Relaxed structures from a DFT study of an O vacancy near the interface of amorphous Al2O3 on amorphous SiO2

They can include metastable forms and reference structures, such as a clean host or a free molecule. Learned potentials proposed many of the starting structures, and made any amorphous part.

A periodic cell (Al52O147Si35, charge +2), relaxed in r2SCAN:
234
Lattice="11 0 0 0 11 0 0 0 24.3453" pbc="T T T"
Si 9.515 5.632 0.008
O 3.82 9.353 0.147
O 10.598 10.136 0.08
O 0.536 2.196 0.189
Si 7.191 7.256 0.219
Al 6.569 4.495 0.452
O 3.353 6.165 0.503
Al 6.419 0.458 0.615
O 8.458 4.237 0.589
O 1.97 10.895 0.647
Al 10.01 3.118 0.78
Al 0.264 0.633 1.036
Al 9.986 8.172 0.979
O 8.137 8.418 0.954
O 9.513 1.503 1.336
O 6.548 6.207 1.326
Al 3.544 10.65 1.433
O 2.552 3.495 1.527
O 9.658 6.376 1.494
O 1.69 8.322 1.464
O 4.969 0.678 1.656
Al 2.412 6.717 1.847
O 5.67 3.959 1.967
O 7.39 10.868 2.106
O 10.751 3.704 2.365
Al 4.015 3.613 2.534
O 10.428 8.816 2.524
Al 7.447 9.091 2.549
O 5.863 8.448 2.618
Al 8.451 1.222 2.658
O 1.196 5.685 2.652
O 0.459 0.237 2.78
Al 10.235 5.377 2.816
Al 5.481 6.78 2.762
Al 1.139 9.537 2.845
Al 1.45 3.856 2.934
O 2.997 10.152 3.029
O 7.069 2.261 3.195
O 3.694 6.742 3.151
Al 5.634 1.198 3.278
Al 6.99 4.119 3.272
O 8.629 4.62 3.538
O 4.333 2.282 3.693
O 3.017 4.323 3.946
O 8.312 8.477 3.932
O 1.541 2.369 3.981
O 6.139 5.569 3.988
O 9.262 1.176 4.169
O 10.168 6.371 4.241
Al 10.161 8.125 4.212
Al 0.104 1.309 4.286
O 0.964 8.661 4.389
O 5.49 10.948 4.527
Al 3.779 10.37 4.584
Al 3.081 5.959 4.68
Al 3.038 2.428 4.963
Al 9.058 5.266 5.219
O 2.913 0.62 5.518
O 10.607 2.779 5.507
O 3.503 8.868 5.474
O 0.179 10.981 5.551
Al 8.902 2.114 5.661
Al 7.86 8.273 5.674
Al 6.125 6.04 5.78
O 4.314 5.865 5.873
O 7.952 6.451 5.945
Al 1.804 8.379 5.873
O 8.262 3.754 5.955
O 1.899 6.62 5.982
O 6.063 7.84 6.045
O 9.794 8.416 6.039
O 7.926 10.048 6.026
Al 6.502 0.064 6.103
O 6.867 1.75 6.237
O 3.386 3.13 6.539
Al 9.678 10.331 6.495
Al 1.57 0.167 6.602
O 10.248 5.354 6.576
Al 4.673 8.631 6.77
O 9.294 1.066 6.992
Al 10.821 3.737 6.958
O 5.993 4.655 6.979
Al 7.029 3.274 7.117
O 5.504 10.139 7.154
Al 4.23 4.607 7.258
O 1.698 9.506 7.286
O 1.381 4.178 7.594
Al 9.704 6.738 7.586
O 1.234 1.446 7.731
Al 1.69 5.896 7.682
O 10.194 10.307 8.224
Al 2.416 2.832 8.263
O 3.349 5.805 8.326
Al 10.459 1.203 8.41
O 10.019 3.024 8.376
O 0.351 6.873 8.376
O 8.705 8.03 8.439
O 3.986 8.749 8.414
O 8.634 5.594 8.691
O 4.178 3.493 8.837
O 7.239 3.261 8.896
Al 5.682 9.594 8.921
Al 2.415 9.38 8.968
Al 8.917 9.611 9.219
O 7.306 10.344 9.231
Al 8.904 3.953 9.375
Al 7.676 6.937 9.37
O 6.171 7.888 9.565
O 5.032 0.082 9.668
Al 5.692 3.593 9.801
O 1.827 2.724 9.946
O 2.411 10.858 9.917
O 10.8 0.949 10.21
Al 3.559 5.348 10.158
O 1.642 5.424 10.219
Al 0.604 6.855 10.173
O 1.836 8.186 10.209
O 5.477 5.248 10.315
Al 6.641 0.594 10.469
Al 1.548 1.212 10.829
O 8.26 1.202 10.853
O 9.787 4.097 10.881
O 9.415 9.812 10.854
O 5.851 2.357 11.06
O 7.695 6.661 11.095
O 3.933 6.873 11.079
O 10.211 7.204 11.081
Al 4 10.817 11.081
Si 9.585 0.356 11.221
Al 5.786 6.938 11.19
Al 1.397 3.927 11.307
O 3.251 4.125 11.642
Si 2.846 7.978 11.564
O 3.611 9.311 11.823
O 5.775 10.874 11.897
O 3.036 0.95 12.053
O 7.573 3.919 12.131
Si 8.982 7.019 12.098
O 0.875 2.304 12.22
Si 9.148 4.233 12.377
Si 6.402 2.925 12.543
O 10.087 0.573 12.74
O 0.851 4.89 12.685
O 1.891 7.344 12.673
O 5.961 7.719 12.765
O 9.214 5.707 13.008
O 8.522 8.196 13.095
Si 3.681 4.019 13.234
O 5.288 3.856 13.254
Si 10.719 1.945 13.351
O 9.669 3.145 13.421
Si 6.06 0.211 13.462
O 6.83 1.656 13.452
Si 1.63 5.976 13.552
Si 3.203 1.097 13.694
Si 7.037 8.371 13.775
O 3.091 2.69 13.974
O 3.092 5.335 13.974
O 4.624 0.484 14.144
O 6.855 9.979 14.083
O 2.112 0.214 14.483
O 0.771 6.482 14.798
O 0.098 1.674 14.893
O 7.026 7.715 15.257
Si 1.044 0.601 15.645
O 0.258 10.334 16.234
Si 0.13 6.464 16.256
O 9.932 5.375 16.383
O 10.517 7.913 16.64
O 1.821 1.274 16.877
Si 6.947 7.78 16.864
O 1.296 6.098 17.301
O 5.511 7.191 17.325
O 7.209 9.343 17.372
Si 10.809 9.303 17.399
O 7.925 6.651 17.498
O 8.346 1.097 17.707
Si 8.932 5.413 17.656
O 8.292 3.91 17.838
O 1.669 3.594 17.966
O 3.247 8.091 17.979
O 9.546 9.861 18.227
Si 8.075 10.502 18.171
Si 1.879 2.038 18.275
Si 1.99 5.123 18.362
O 3.568 5.511 18.384
Si 4.339 6.958 18.376
Si 8.154 2.483 18.595
O 0.886 9.066 18.578
O 3.326 1.876 18.986
O 9.817 5.826 18.955
Si 2.387 8.885 19.075
O 6.664 2.267 19.225
O 0.814 1.339 19.343
O 3.051 10.322 19.297
O 7.352 10.736 19.63
O 1.264 5.31 19.817
O 9.18 2.557 19.911
O 4.869 7.208 19.914
Si 3.481 0.662 20.043
Si 6.485 0.989 20.213
Si 10.767 5.743 20.232
O 4.987 0.541 20.509
O 2.498 8.046 20.47
Si 0.913 1.24 20.978
O 10.913 7.091 21.088
Si 3.902 7.597 21.159
O 2.471 0.935 21.314
Si 9.834 3.179 21.259
O 9.971 4.773 21.27
O 0.352 2.661 21.507
O 6.953 1.501 21.658
O 0.013 0.174 21.824
O 4.466 8.919 21.962
O 3.765 6.412 22.231
O 9.72 9.003 22.274
Si 10.928 7.92 22.422
O 8.985 2.809 22.621
Si 7.881 1.657 22.911
O 1.325 8.586 22.86
Si 10.02 10.455 22.875
O 8.674 0.27 23.155
O 2.688 4.23 23.206
Si 5.083 9.16 23.415
Si 3.81 5.367 23.476
O 5.304 4.734 23.66
O 8.133 6.297 23.651
O 5.99 10.436 23.68
O 10.461 7.136 23.824
O 5.971 7.856 23.759
O 10.785 4.556 24.183
O 7.022 1.957 24.274
Al 1.544 3.615 24.29
Al 1.992 9.234 24.281

A periodic cell (Al52O147Si35, charge +1, net moment 1 μB), relaxed in r2SCAN:
234
Lattice="11 0 0 0 11 0 0 0 24.3453" pbc="T T T"
Al 2.651 2.678 0.044
Si 7.067 7.175 0.211
O 1.026 1.979 0.269
O 4.012 9.099 0.293
Si 8.914 5.073 0.383
O 3.211 6.119 0.403
Al 6.05 4.589 0.604
Al 6.5 0.313 0.684
O 2.111 10.567 0.662
Al 10.612 2.868 0.769
Al 0.46 0.378 0.869
Al 9.867 7.733 1.089
O 8.061 8.19 1.068
O 9.774 1.406 1.239
O 7.733 4.211 1.179
O 6.137 6.317 1.269
Al 3.671 10.481 1.498
O 9.559 6.012 1.583
O 1.848 8.097 1.563
O 5.109 0.49 1.81
O 2.767 3.354 1.77
Al 2.433 6.466 1.886
O 5.519 3.931 2.136
O 7.603 10.752 2.095
O 10.908 3.551 2.367
Al 8.615 1.208 2.514
O 10.504 8.508 2.489
Al 7.481 9.028 2.635
O 0.521 10.899 2.628
O 1.257 5.514 2.825
Al 1.242 9.254 2.804
Al 4.064 3.531 2.903
Al 10.354 5.181 2.945
Al 5.472 6.766 2.908
O 5.89 8.433 2.864
Al 7.209 4.075 3.012
O 7.184 2.168 3.12
Al 1.524 3.65 3.058
O 3.069 10.023 3.101
O 3.705 6.508 3.203
Al 5.743 1.14 3.384
O 8.808 4.398 3.676
O 4.452 2.178 3.945
O 6.327 5.539 3.941
Al 0.303 0.905 4.037
O 9.549 1.305 4.009
O 1.625 2.072 4.014
O 8.412 8.481 4
O 2.935 4.134 4.221
O 10.21 6.288 4.285
Al 10.204 8.024 4.257
O 0.989 8.568 4.435
Al 3.871 10.265 4.643
O 5.578 10.852 4.595
Al 3.027 5.848 4.779
Al 3.08 2.284 5.129
Al 9.146 5.201 5.317
Al 9.34 2.356 5.448
O 10.817 3.285 5.446
O 0.247 10.895 5.517
O 2.994 0.492 5.631
O 3.54 8.782 5.558
Al 7.878 8.238 5.72
O 4.38 5.733 5.832
Al 6.213 5.941 5.757
O 7.997 6.414 5.924
Al 1.833 8.34 5.936
O 8.319 3.671 6.029
O 1.952 6.591 6.101
O 6.089 7.746 6.097
O 9.83 8.371 6.123
O 7.956 10.05 6.063
Al 6.497 0.044 6.203
O 6.521 1.702 6.523
Al 9.678 10.404 6.453
Al 1.592 0.126 6.649
O 3.435 3.036 6.691
O 10.274 5.489 6.708
O 9.439 1.214 6.765
Al 4.708 8.52 6.859
Al 10.93 3.926 7.049
O 6.072 4.619 7.028
Al 7.076 3.184 7.152
O 5.559 10.013 7.207
Al 4.311 4.588 7.297
O 1.68 9.479 7.348
Al 9.788 6.91 7.617
O 1.25 1.468 7.71
O 1.492 4.251 7.703
Al 1.801 5.958 7.869
O 10.118 10.46 8.188
Al 2.472 2.838 8.294
O 3.51 5.892 8.341
Al 10.478 1.303 8.354
O 10.077 3.101 8.38
O 0.425 6.98 8.456
O 8.728 8.122 8.487
O 3.983 8.749 8.491
O 8.682 5.692 8.737
O 7.32 3.296 8.948
O 4.217 3.609 8.958
Al 2.422 9.379 9.022
Al 5.683 9.621 8.969
Al 8.903 9.71 9.221
O 7.297 10.417 9.264
Al 8.943 4.045 9.365
Al 7.717 7.005 9.406
O 6.2 7.937 9.61
O 5.027 0.125 9.692
Al 5.791 3.656 9.838
O 2.405 10.871 9.948
O 1.878 2.734 9.961
O 10.808 1.022 10.182
Al 3.677 5.356 10.157
O 1.722 5.465 10.16
Al 0.649 6.892 10.248
O 1.876 8.214 10.297
O 5.579 5.302 10.379
Al 6.642 0.659 10.491
Al 1.552 1.235 10.839
O 9.461 9.87 10.837
O 8.268 1.244 10.885
O 9.787 4.16 10.891
O 5.877 2.41 11.097
O 7.748 6.746 11.135
O 3.982 6.885 11.125
Al 4.013 10.847 11.106
Si 9.611 0.418 11.206
Al 5.837 6.985 11.228
O 10.276 7.263 11.168
Al 1.466 3.963 11.29
Si 2.908 7.998 11.624
O 3.288 4.167 11.671
O 3.668 9.339 11.862
O 5.794 10.927 11.921
O 3.051 0.984 12.064
O 0.904 2.36 12.216
O 7.582 3.976 12.182
Si 9.023 7.079 12.151
Si 9.162 4.289 12.389
Si 6.418 2.974 12.585
O 0.873 4.972 12.608
O 10.133 0.619 12.719
O 1.959 7.392 12.755
O 5.994 7.779 12.791
O 9.232 5.752 13.044
O 8.56 8.254 13.148
Si 10.745 1.994 13.339
O 5.298 3.896 13.304
Si 3.69 4.048 13.27
O 9.699 3.195 13.417
Si 6.079 0.257 13.487
O 6.844 1.704 13.491
Si 1.621 6.002 13.568
Si 3.217 1.123 13.704
Si 7.064 8.424 13.808
O 3.1 2.711 13.991
O 3.061 5.337 14.025
O 6.881 10.033 14.11
O 4.637 0.517 14.165
O 2.116 0.233 14.462
O 0.676 6.448 14.77
O 0.109 1.712 14.877
O 7.016 7.746 15.272
Si 1.046 0.626 15.621
Si 0.02 6.516 16.227
O 0.273 10.34 16.171
O 9.854 5.402 16.429
O 10.361 7.972 16.502
O 1.802 1.313 16.845
Si 6.905 7.844 16.877
O 1.215 6.27 17.276
O 5.453 7.311 17.332
Si 10.728 9.323 17.308
O 7.155 9.412 17.34
O 7.85 6.708 17.533
O 8.166 1.174 17.625
O 1.823 3.745 17.676
Si 8.875 5.487 17.727
O 8.204 3.996 17.936
O 3.278 8.369 18.021
O 9.504 9.99 18.107
Si 8.013 10.581 18.12
Si 1.922 2.219 18.153
Si 1.949 5.242 18.262
O 3.491 5.724 18.346
Si 4.284 7.149 18.397
O 0.763 8.955 18.481
Si 8.041 2.513 18.601
O 3.369 1.957 18.833
O 9.798 6.015 18.958
Si 2.238 8.992 19.081
O 0.819 1.756 19.279
O 6.586 2.282 19.314
O 2.598 10.515 19.39
O 7.355 10.764 19.608
O 1.185 5.205 19.699
O 9.132 2.441 19.823
Si 3.385 0.791 19.957
O 4.788 7.303 19.954
O 4.883 0.361 20.225
Si 6.379 0.929 20.204
Si 10.739 5.719 20.233
O 2.387 8.084 20.421
Si 0.894 1.406 20.881
O 9.832 4.706 21.089
O 2.493 1.32 21.233
Si 9.616 3.144 21.21
Si 3.742 7.595 21.169
O 0.053 6.878 21.276
O 0.208 0.042 21.414
O 0.054 2.543 21.662
O 6.6 1.27 21.753
O 4.3 8.878 22.048
O 3.543 6.311 22.129
O 9.902 8.965 22.076
O 8.496 2.931 22.36
Si 0.009 7.856 22.527
Si 10.177 10.476 22.539
O 8.837 0.352 22.624
Si 7.78 1.553 22.787
O 1.49 8.413 22.895
O 2.591 4.024 23.304
Si 3.587 5.281 23.393
Si 5.123 9.071 23.402
O 6.113 7.796 23.475
O 5.104 4.685 23.57
O 6.036 10.321 23.733
O 7.974 6.045 23.824
O 10.479 7.25 23.931
O 10.025 4.141 24.138
O 10.72 10.328 24.063
O 7.206 1.693 24.302
Al 2.204 8.899 24.341

A periodic cell (Al52O147Si35, charge -1, net moment 1 μB), relaxed in r2SCAN:
234
Lattice="11 0 0 0 11 0 0 0 24.3453" pbc="T T T"
Al 2.21 8.809 0.013
O 1.052 1.957 0.22
Si 7.13 7.433 0.242
O 3.026 6.145 0.272
O 4.032 8.921 0.306
Si 8.94 5.217 0.386
Al 6.037 4.769 0.545
O 2.191 10.508 0.633
Al 10.616 2.88 0.716
Al 0.564 0.355 0.855
O 7.71 4.377 1.111
O 9.687 1.468 1.185
O 6.096 6.516 1.151
Al 9.893 7.8 1.22
O 8.127 8.323 1.219
O 9.602 6.066 1.636
O 1.826 8.091 1.606
Al 3.72 10.274 1.552
O 5.01 0.454 1.661
O 2.804 3.278 1.69
Al 2.434 6.452 1.855
O 5.501 4.09 2.057
O 10.969 3.552 2.314
Al 8.576 1.281 2.519
O 10.545 8.552 2.611
O 0.582 10.919 2.608
O 7.509 10.873 2.663
Al 4.156 3.356 2.777
O 1.329 5.474 2.838
Al 7.463 9.128 2.8
Al 5.495 6.805 2.868
O 5.875 8.475 2.918
Al 1.262 9.242 2.914
O 7.168 2.299 3.034
Al 1.603 3.617 2.991
Al 7.219 4.13 2.96
Al 10.402 5.158 2.961
O 3.744 6.507 3.1
O 3.07 9.928 3.147
Al 5.944 0.916 3.178
O 8.836 4.41 3.641
O 4.561 2.025 3.817
O 6.384 5.604 3.887
Al 0.316 0.946 4.003
O 9.595 1.411 3.97
O 1.66 2.085 3.997
O 3.094 4.041 4.096
O 8.426 8.429 4.073
O 10.254 6.277 4.294
Al 10.237 8.013 4.357
Al 3.085 5.758 4.634
O 1.004 8.606 4.565
O 5.583 10.807 4.597
Al 3.893 10.247 4.672
Al 3.204 2.269 5.042
Al 9.16 5.201 5.303
Al 9.381 2.399 5.434
O 10.843 3.343 5.458
O 0.227 10.963 5.498
O 3.022 0.515 5.602
O 3.575 8.773 5.597
O 4.413 5.701 5.746
Al 6.23 5.946 5.734
O 1.919 6.404 5.808
Al 7.884 8.229 5.779
O 8.001 6.399 5.913
O 8.306 3.671 5.995
Al 1.902 8.233 6.056
O 7.964 10.058 6.092
Al 6.479 0.037 6.18
O 6.104 7.721 6.203
O 9.819 8.351 6.194
Al 9.68 10.449 6.452
Al 1.602 0.195 6.603
O 6.5 1.68 6.578
O 3.443 3.054 6.639
O 10.244 5.5 6.715
O 9.437 1.259 6.759
Al 4.695 8.504 6.924
O 6.082 4.618 7.016
Al 7.077 3.175 7.13
Al 10.989 3.987 7.058
Al 4.319 4.597 7.236
O 5.572 10.008 7.225
O 1.695 9.621 7.361
Al 9.784 6.915 7.633
O 1.248 1.536 7.688
O 1.537 4.356 7.726
Al 1.872 6.125 7.659
O 10.098 10.506 8.192
Al 10.486 1.345 8.329
Al 2.473 2.899 8.262
O 3.555 5.9 8.298
O 10.104 3.144 8.376
O 0.374 6.883 8.501
O 8.732 8.133 8.524
O 4.025 8.802 8.585
O 8.638 5.7 8.733
O 7.323 3.286 8.944
O 4.219 3.62 8.947
Al 2.401 9.358 8.99
Al 5.684 9.653 8.984
Al 8.905 9.729 9.22
Al 8.937 4.063 9.338
O 7.3 10.43 9.302
Al 7.714 7.017 9.42
O 5.034 0.164 9.715
O 6.216 7.955 9.654
Al 5.79 3.65 9.825
O 1.909 2.739 9.955
O 2.397 10.84 9.981
Al 3.687 5.373 10.103
O 10.808 1.05 10.175
Al 0.674 6.838 10.239
O 1.792 5.454 10.276
O 1.87 8.197 10.312
O 5.595 5.297 10.381
Al 6.644 0.669 10.511
Al 1.562 1.234 10.804
O 9.483 9.877 10.836
O 8.271 1.246 10.931
O 9.731 4.17 10.891
O 5.894 2.422 11.118
O 3.998 6.882 11.122
Al 3.989 10.818 11.091
Si 9.626 0.424 11.201
O 7.776 6.742 11.152
Al 5.843 6.98 11.225
O 10.332 7.241 11.217
Al 1.548 3.95 11.318
Si 2.908 7.981 11.621
O 3.345 4.114 11.721
O 3.659 9.326 11.898
O 5.805 10.898 11.932
O 3.08 0.982 12.07
O 0.935 2.344 12.207
Si 9.054 7.064 12.16
O 7.567 3.989 12.271
Si 9.152 4.285 12.397
Si 6.421 2.953 12.617
O 10.163 0.611 12.717
O 0.908 4.906 12.671
O 2.004 7.355 12.791
O 6.003 7.75 12.805
O 9.253 5.742 13.07
O 8.576 8.234 13.17
Si 10.771 1.994 13.317
Si 3.706 4.003 13.315
O 9.715 3.181 13.406
O 5.309 3.837 13.393
Si 6.082 0.224 13.491
O 6.851 1.667 13.508
Si 1.657 5.966 13.59
Si 3.228 1.087 13.702
Si 7.074 8.396 13.81
O 3.099 2.666 14.039
O 3.088 5.296 14.078
O 6.882 10 14.134
O 4.643 0.478 14.185
O 2.117 0.184 14.447
O 0.716 6.411 14.808
O 0.141 1.723 14.862
O 7.012 7.704 15.276
Si 1.049 0.61 15.59
Si 0.007 6.49 16.232
O 0.216 10.361 16.152
O 9.812 5.409 16.44
O 10.37 7.961 16.479
O 1.835 1.27 16.817
Si 6.85 7.795 16.872
O 1.138 6.212 17.341
O 5.402 7.195 17.29
Si 10.691 9.325 17.277
O 7.067 9.372 17.336
O 8.175 1.143 17.605
O 7.817 6.7 17.569
O 1.609 3.656 17.77
Si 8.852 5.482 17.751
O 8.199 3.977 17.924
O 3.171 8.172 17.909
O 9.43 9.925 18.07
Si 7.952 10.549 18.088
Si 1.814 2.117 18.171
Si 1.839 5.156 18.321
O 3.413 5.563 18.321
Si 4.208 6.995 18.33
O 0.732 9.009 18.458
Si 8.013 2.491 18.572
O 3.239 1.95 18.924
O 9.751 5.995 19.004
Si 2.232 8.912 18.987
O 0.705 1.486 19.206
O 6.507 2.262 19.167
O 2.773 10.397 19.196
O 7.267 10.753 19.557
O 1.105 5.19 19.774
Si 3.323 0.695 19.949
O 9.036 2.424 19.854
O 4.699 7.19 19.878
Si 6.336 0.962 20.143
O 4.839 0.428 20.302
Si 10.651 5.692 20.317
O 2.329 8.051 20.355
Si 0.752 1.298 20.842
O 9.685 4.678 21.127
Si 3.658 7.479 21.108
O 2.32 1.011 21.206
Si 9.617 3.091 21.232
O 10.964 6.832 21.383
O 10.803 0.162 21.474
O 0.165 2.66 21.463
O 6.704 1.432 21.606
O 3.37 6.17 21.986
O 4.29 8.652 22.03
O 9.829 8.933 22.151
O 8.733 2.669 22.51
Si 10.984 7.871 22.6
Si 9.955 10.447 22.675
O 8.503 0.107 22.922
Si 7.67 1.496 22.877
O 1.478 8.444 22.869
O 2.598 3.933 23.249
Si 3.494 5.251 23.329
Si 5.016 9.223 23.335
O 5.225 10.777 23.318
O 5.069 4.841 23.514
O 6.383 8.368 23.555
O 8.038 6.284 23.854
O 10.538 7.334 24.054
O 10.699 10.343 24.102
O 6.763 1.868 24.155
O 10.028 4.239 24.153
Al 5.099 1.239 24.283
Al 2.77 2.582 24.331

A periodic cell (Al52O147Si35, charge +2), relaxed in r2SCAN:
234
Lattice="11 0 0 0 11 0 0 0 24.3453" pbc="T T T"
O 0.755 2.034 0.199
Si 7.006 7.215 0.239
O 3.905 9.215 0.247
Si 8.903 5.169 0.36
O 3.257 6.126 0.377
Al 6.071 4.572 0.538
O 2.047 10.754 0.608
Al 6.347 0.478 0.744
Al 0.336 0.405 0.927
Al 10.345 2.866 0.873
Al 9.829 7.808 1.067
O 8.008 8.238 1.08
O 7.758 4.253 1.159
O 9.59 1.387 1.347
O 6.093 6.29 1.262
O 4.732 0.914 1.507
O 1.845 8.206 1.51
Al 3.569 10.547 1.471
O 2.799 3.132 1.594
O 9.519 6.09 1.573
Al 2.441 6.555 1.82
O 5.519 3.77 1.979
O 7.389 10.82 2.127
Al 4.342 2.544 2.231
O 10.899 3.511 2.408
O 1.235 5.476 2.478
O 10.506 8.509 2.489
Al 7.386 9.065 2.641
O 0.46 10.905 2.649
Al 8.452 1.188 2.658
Al 1.21 9.277 2.819
Al 10.392 5.21 2.858
Al 5.378 6.747 2.887
O 5.813 8.418 2.851
Al 1.604 3.668 2.962
Al 7.184 4.141 2.97
O 3.067 10.098 3.084
O 3.614 6.551 3.224
O 7.143 2.279 3.367
O 8.809 4.465 3.614
O 1.67 2.013 3.796
O 6.276 5.519 3.878
O 4.403 2.311 3.989
O 8.385 8.482 3.968
Al 0.287 0.96 4.059
O 9.483 1.23 4.079
Al 10.211 8.007 4.24
O 10.31 6.265 4.253
O 2.513 4.195 4.407
O 0.995 8.587 4.441
Al 5.93 1.684 4.519
Al 3.865 10.388 4.629
O 5.588 10.945 4.715
Al 3 5.819 4.801
Al 2.916 2.481 5.065
Al 9.16 5.196 5.245
O 3.571 8.88 5.542
O 0.22 10.922 5.55
O 2.941 0.593 5.589
Al 9.384 2.223 5.553
O 10.954 2.941 5.567
Al 6.188 5.922 5.701
Al 7.889 8.18 5.692
O 4.383 5.691 5.814
O 7.982 6.361 5.848
Al 1.88 8.379 5.927
O 8.4 3.612 5.982
O 1.998 6.646 6.143
O 6.092 7.729 6.089
O 9.828 8.308 6.099
O 7.988 9.972 6.091
O 6.536 1.734 6.222
Al 6.57 10.935 6.29
Al 9.711 10.322 6.496
Al 1.603 0.153 6.647
O 10.287 5.392 6.646
O 3.457 3.012 6.686
Al 4.713 8.533 6.846
O 9.29 1.113 6.888
O 6.092 4.551 6.938
Al 7.155 3.197 7.12
Al 10.979 3.845 7.05
Al 4.329 4.545 7.286
O 1.711 9.501 7.344
O 5.581 10.002 7.279
Al 9.819 6.814 7.616
O 1.519 4.232 7.715
O 1.254 1.441 7.763
Al 1.846 5.94 7.871
O 10.177 10.379 8.219
Al 2.499 2.81 8.308
O 3.553 5.837 8.349
Al 10.493 1.241 8.409
O 10.091 3.045 8.38
O 0.431 6.904 8.459
O 8.767 8.05 8.49
O 3.997 8.707 8.485
O 8.677 5.614 8.699
O 7.326 3.213 8.9
O 4.261 3.539 8.937
Al 2.446 9.37 9.024
Al 5.705 9.549 9.024
Al 8.944 9.637 9.248
O 7.334 10.363 9.267
Al 8.966 3.982 9.371
Al 7.742 6.941 9.406
O 6.229 7.88 9.618
O 5.065 0.071 9.719
Al 5.806 3.597 9.84
O 1.911 2.707 9.98
O 2.442 10.85 9.968
O 10.837 0.974 10.214
Al 3.704 5.325 10.171
O 1.762 5.436 10.174
Al 0.679 6.853 10.255
O 1.905 8.179 10.281
O 5.612 5.251 10.366
Al 6.675 0.605 10.521
Al 1.586 1.208 10.864
O 8.301 1.203 10.888
O 9.808 4.13 10.886
O 9.48 9.825 10.866
O 5.91 2.365 11.102
O 7.779 6.691 11.134
O 4.017 6.848 11.131
Al 4.038 10.818 11.135
Si 9.637 0.372 11.236
Al 5.871 6.935 11.243
O 10.296 7.224 11.156
Al 1.501 3.933 11.309
Si 2.933 7.96 11.617
O 3.324 4.138 11.681
O 3.699 9.296 11.859
O 5.818 10.893 11.948
O 3.072 0.944 12.101
O 0.929 2.332 12.229
O 7.606 3.945 12.162
Si 9.052 7.043 12.152
Si 9.184 4.257 12.388
Si 6.446 2.947 12.592
O 0.895 4.939 12.621
O 10.159 0.585 12.745
O 1.971 7.355 12.737
O 6.031 7.751 12.79
O 9.26 5.718 13.047
O 8.591 8.222 13.142
O 5.332 3.879 13.305
Si 3.722 4.029 13.283
Si 10.769 1.969 13.353
O 9.71 3.159 13.412
Si 6.111 0.233 13.512
O 6.875 1.681 13.499
Si 1.639 5.978 13.578
Si 3.249 1.101 13.742
Si 7.099 8.4 13.809
O 3.138 2.694 14.008
O 3.085 5.32 14.028
O 6.925 10.008 14.116
O 4.672 0.493 14.192
O 2.154 0.231 14.528
O 0.697 6.437 14.78
O 0.138 1.713 14.892
O 7.049 7.729 15.273
Si 1.062 0.636 15.662
Si 0.011 6.524 16.225
O 0.274 10.359 16.207
O 9.831 5.422 16.416
O 10.36 7.986 16.497
O 1.789 1.339 16.897
Si 6.895 7.848 16.872
O 1.187 6.285 17.298
O 5.423 7.331 17.287
Si 10.713 9.329 17.322
O 7.136 9.418 17.34
O 7.82 6.71 17.554
O 8.166 1.179 17.657
O 1.786 3.773 17.743
Si 8.848 5.486 17.712
O 8.178 3.994 17.916
O 3.262 8.42 18.012
O 9.482 9.982 18.124
Si 7.993 10.581 18.131
Si 1.887 2.245 18.206
Si 1.929 5.279 18.299
O 3.469 5.776 18.376
Si 4.271 7.197 18.373
O 0.74 8.964 18.506
Si 8.022 2.527 18.61
O 3.326 2.003 18.912
O 9.769 5.98 18.954
Si 2.221 9.024 19.082
O 0.78 1.754 19.327
O 6.565 2.29 19.322
O 2.561 10.549 19.421
O 7.316 10.765 19.616
O 1.173 5.266 19.745
O 9.101 2.504 19.856
O 4.819 7.391 19.916
Si 3.347 0.815 20.007
Si 6.353 0.939 20.208
Si 10.709 5.762 20.237
O 4.848 0.395 20.275
O 2.402 8.123 20.424
Si 0.843 1.42 20.927
Si 3.788 7.686 21.135
Si 9.59 3.203 21.238
O 9.835 4.766 21.155
O 10.97 6.99 21.218
O 2.443 1.319 21.301
O 0.138 0.088 21.522
O 0.031 2.592 21.692
O 6.597 1.282 21.758
O 4.32 8.975 22.025
O 3.614 6.406 22.108
O 9.781 9.022 22.126
O 8.468 2.989 22.396
Si 10.923 7.914 22.504
Si 10.093 10.511 22.625
O 8.798 0.434 22.798
Si 7.72 1.627 22.827
O 1.397 8.505 22.859
O 2.577 4.141 23.15
Si 3.647 5.365 23.339
Si 5.08 9.16 23.418
O 5.104 4.66 23.507
O 6.028 7.859 23.539
O 7.915 6.103 23.814
O 5.982 10.396 23.828
O 10.427 7.267 23.907
O 10.023 4.194 24.182
O 10.645 10.286 24.155
O 7.064 1.834 24.309
Al 2.117 3.045 24.313
Al 2.085 9.063 24.287
